Relaxed structures: Fd-3m Si(110) on Pnma GdAlO3(001)

2 cells of Si(110) on 1 of GdAlO3(001), with [001] along [100]; the film is strained by −2.8% and −3.6% in the plane and +2.1% along its normal. The learned potential PET-MAD placed the film on the substrate, for up to three pairs of terminations. DFT then relaxed up to 6 Å on each side of the interface, with the rest of the substrate held and the rest of the film rigid, and the same atoms of each slab alone.

The interface (Al14Gd14H4O42Si48), relaxed in r2SCAN+rVV10:
122
Lattice="5.2782 0 0 0 7.4027 0 0 0 56" pbc="T T F"
O 1.695 0.127 7.116
O 1.694 3.576 7.115
O 5.275 5.552 7.658
Gd 2.723 1.854 7.949
Gd 2.411 5.554 7.915
Al 0.14 3.751 8.085
Al 0.14 7.353 8.085
O 5.061 1.851 8.161
O 3.755 3.978 9.045
O 3.757 7.125 9.047
O 1.065 3.982 9.633
O 1.066 7.119 9.631
O 2.49 1.85 10.164
Gd 4.994 5.552 10.524
Al 2.64 0.002 10.592
Al 2.64 3.698 10.592
Gd 0.226 1.851 10.66
O 2.766 5.551 11.017
O 4.163 0.331 11.682
O 4.163 3.369 11.681
O 1.548 0.32 12.125
O 1.548 3.381 12.125
O 0.082 5.552 12.79
Gd 2.854 1.851 13.137
Al 0 0 13.186
Al 0 3.701 13.186
Gd 2.424 5.552 13.236
O 5.196 1.851 13.583
O 3.769 4.001 14.304
O 3.769 7.103 14.304
O 1.13 4.001 14.676
O 1.13 7.103 14.676
O 2.557 1.851 15.397
Gd 5.063 5.552 15.744
Al 2.639 0 15.794
Gd 0.215 1.851 15.843
Al 2.639 3.701 15.794
O 2.721 5.552 16.191
O 4.148 0.3 16.912
O 4.148 3.401 16.912
O 1.509 0.3 17.283
O 1.509 3.401 17.283
O 0.082 5.552 18.004
Al 0 0 18.401
Gd 2.854 1.851 18.351
Al 0 3.701 18.401
Gd 2.424 5.552 18.451
O 5.196 1.851 18.798
O 3.749 3.985 19.47
O 3.749 7.119 19.47
O 1.131 3.952 19.917
O 1.131 7.152 19.917
O 2.566 1.851 20.688
Gd 5.051 5.552 20.9
Al 2.669 3.713 21.016
Al 2.669 7.391 21.016
Gd 0.236 1.851 21.066
O 2.7 5.552 21.329
O 4.247 0.143 21.992
O 4.247 3.559 21.992
O 1.706 0.195 22.688
O 1.706 3.507 22.688
O 0.108 5.552 23.213
Al 0.048 0.009 23.45
Al 0.048 3.692 23.45
O 5.216 1.851 23.553
Gd 2.748 5.552 23.659
Gd 2.902 1.851 23.816
O 3.977 3.823 24.745
O 3.977 7.281 24.745
Si 0.993 1.851 26.142
Si 1.03 5.552 26.137
Si 4.862 3.732 26.273
Si 4.862 7.371 26.273
Si 3.497 0.005 28.176
Si 2.108 1.849 28.193
Si 3.497 3.693 28.176
Si 2.136 5.55 28.189
Si 4.774 0 30.142
Si 4.774 3.698 30.142
Si 0.863 5.55 30.146
Si 0.865 1.849 30.159
Si 3.5 0 32.107
Si 2.135 1.85 32.107
Si 3.5 3.701 32.107
Si 2.135 5.552 32.107
Si 4.775 0 34.067
Si 0.86 1.851 34.067
Si 4.775 3.701 34.067
Si 0.86 5.552 34.067
Si 3.5 0 36.027
Si 2.135 1.85 36.027
Si 3.5 3.701 36.027
Si 2.135 5.552 36.027
Si 4.775 0 37.987
Si 0.86 1.851 37.987
Si 4.775 3.701 37.987
Si 0.86 5.552 37.987
Si 3.5 0 39.947
Si 2.135 1.85 39.947
Si 3.5 3.701 39.947
Si 2.135 5.552 39.947
Si 4.775 0 41.907
Si 0.86 1.851 41.907
Si 4.775 3.701 41.907
Si 0.86 5.552 41.907
Si 3.498 0.004 43.859
Si 2.136 1.854 43.859
Si 3.498 3.705 43.859
Si 2.136 5.555 43.859
Si 4.768 0.006 45.814
Si 0.863 1.857 45.813
Si 4.768 3.707 45.814
Si 0.863 5.558 45.813
Si 3.495 0.01 47.77
Si 2.134 1.86 47.77
Si 3.495 3.711 47.77
Si 2.134 5.562 47.77
H 4.417 0.012 48.945
H 1.212 1.86 48.944
H 4.417 3.714 48.945
H 1.212 5.562 48.944

The strained slab of Fd-3m Si(110) alone (H4Si48), relaxed in r2SCAN+rVV10:
52
Lattice="5.2782 0 0 0 7.4027 0 0 0 38.4" pbc="T T F"
Si 4.478 3.697 7.678
Si 4.478 7.398 7.678
Si 0.362 1.846 8.443
Si 0.362 5.548 8.443
Si 3.495 3.694 9.867
Si 3.495 7.396 9.867
Si 2.107 1.844 9.964
Si 2.107 5.545 9.964
Si 0.827 1.844 11.934
Si 4.725 3.694 11.882
Si 0.827 5.545 11.934
Si 4.725 7.396 11.883
Si 2.116 1.842 13.876
Si 3.48 3.694 13.876
Si 2.116 5.544 13.876
Si 3.48 7.395 13.876
Si 0.841 1.843 15.836
Si 4.755 3.693 15.836
Si 0.841 5.544 15.836
Si 4.755 7.395 15.836
Si 2.116 1.842 17.796
Si 3.48 3.694 17.796
Si 2.116 5.544 17.796
Si 3.48 7.395 17.796
Si 0.841 1.843 19.756
Si 4.755 3.693 19.756
Si 0.841 5.544 19.756
Si 4.755 7.395 19.756
Si 2.116 1.842 21.716
Si 3.48 3.694 21.716
Si 2.116 5.544 21.716
Si 3.48 7.395 21.716
Si 0.841 1.843 23.677
Si 4.755 3.693 23.676
Si 0.841 5.544 23.677
Si 4.755 7.395 23.676
Si 2.117 1.846 25.628
Si 3.478 3.697 25.628
Si 2.117 5.548 25.628
Si 3.478 7.399 25.628
Si 0.843 1.849 27.582
Si 4.749 3.699 27.583
Si 0.843 5.55 27.582
Si 4.749 7.401 27.583
Si 3.476 0.002 29.539
Si 2.114 1.852 29.539
Si 3.476 3.704 29.539
Si 2.114 5.554 29.539
H 4.397 0.004 30.714
H 1.192 1.853 30.714
H 4.397 3.706 30.714
H 1.192 5.554 30.714

The interface (Al14Gd14H4O42Si48), relaxed in r2SCAN+rVV10:
122
Lattice="5.2782 0 0 0 7.4027 0 0 0 56" pbc="T T F"
O 3.378 0.113 7.029
O 1.691 3.63 7.1
O 0.135 5.649 7.618
Gd 2.456 5.678 7.937
Gd 2.731 1.985 7.997
Al 0.186 3.82 8.09
Al 4.938 7.352 8.059
O 5.171 1.842 8.223
O 3.771 4.01 8.977
O 3.861 6.978 9.413
O 1.198 7.168 9.404
O 1.074 3.962 9.67
O 2.558 1.867 10.225
Gd 5.085 5.562 10.619
Gd 0.225 1.841 10.667
Al 2.645 3.71 10.66
Al 2.641 7.399 10.668
O 2.719 5.529 11.11
O 4.194 3.397 11.707
O 4.126 0.362 11.819
O 1.488 0.312 12.111
O 1.554 3.372 12.188
O 0.082 5.552 12.856
Gd 2.854 1.851 13.203
Al 0 0 13.253
Al 0 3.701 13.253
Gd 2.424 5.552 13.303
O 5.196 1.851 13.65
O 3.769 4.001 14.371
O 3.769 7.103 14.371
O 1.13 4.001 14.742
O 1.13 7.103 14.742
O 2.557 1.851 15.463
Gd 5.063 5.552 15.81
Al 2.639 0 15.86
Gd 0.215 1.851 15.91
Al 2.639 3.701 15.86
O 2.721 5.552 16.257
O 4.148 0.3 16.978
O 4.148 3.401 16.978
O 1.509 0.3 17.349
O 1.509 3.401 17.349
O 0.082 5.552 18.07
Gd 2.854 1.851 18.418
Al 0 0 18.467
Al 0 3.701 18.467
Gd 2.424 5.552 18.517
O 5.196 1.851 18.864
O 3.751 4.009 19.538
O 3.817 7.098 19.645
O 1.162 7.157 19.89
O 1.1 3.892 19.993
O 2.716 1.849 20.736
Gd 5.12 5.572 21.02
Al 2.668 3.692 21.063
Al 2.609 7.399 21.064
Gd 0.158 1.894 21.155
O 2.544 5.535 21.33
O 4.224 3.675 22.08
O 1.405 0.349 22.408
O 3.93 7.337 22.474
O 1.644 3.431 22.7
O 0.25 5.529 23.351
Al 0.109 0.02 23.625
O 5.045 1.858 23.595
Al 5.266 3.677 23.586
Gd 2.584 5.536 23.571
Gd 2.715 1.748 23.923
O 3.88 4.102 24.806
O 1.515 7.12 24.893
Si 0.905 2.644 26.225
Si 4.449 0.989 26.285
Si 4.78 4.485 26.26
Si 0.629 6.62 26.323
Si 3.404 4.604 28.19
Si 2.004 6.445 28.222
Si 3.352 0.905 28.313
Si 2.006 2.768 28.268
Si 4.668 0.902 30.226
Si 0.731 2.78 30.215
Si 4.631 4.619 30.196
Si 0.746 6.443 30.203
Si 3.373 0.913 32.169
Si 2.01 2.764 32.169
Si 3.373 4.615 32.169
Si 2.01 6.465 32.169
Si 4.649 0.913 34.129
Si 0.735 2.764 34.13
Si 4.649 4.614 34.129
Si 0.735 6.465 34.13
Si 3.373 0.913 36.09
Si 2.01 2.764 36.089
Si 3.373 4.615 36.09
Si 2.01 6.465 36.089
Si 4.649 0.913 38.049
Si 0.735 2.764 38.05
Si 4.649 4.614 38.049
Si 0.735 6.465 38.05
Si 3.373 0.913 40.01
Si 2.01 2.764 40.01
Si 3.373 4.615 40.01
Si 2.01 6.465 40.01
Si 4.649 0.913 41.97
Si 0.735 2.764 41.97
Si 4.649 4.614 41.97
Si 0.735 6.465 41.97
Si 3.372 0.917 43.921
Si 2.01 2.767 43.922
Si 3.372 4.618 43.921
Si 2.01 6.469 43.922
Si 4.642 0.919 45.876
Si 0.737 2.77 45.875
Si 4.642 4.621 45.876
Si 0.737 6.471 45.875
Si 3.369 0.923 47.832
Si 2.008 2.774 47.832
Si 3.369 4.625 47.832
Si 2.008 6.475 47.832
H 4.291 0.926 49.007
H 1.086 2.774 49.007
H 4.291 4.627 49.007
H 1.086 6.475 49.007
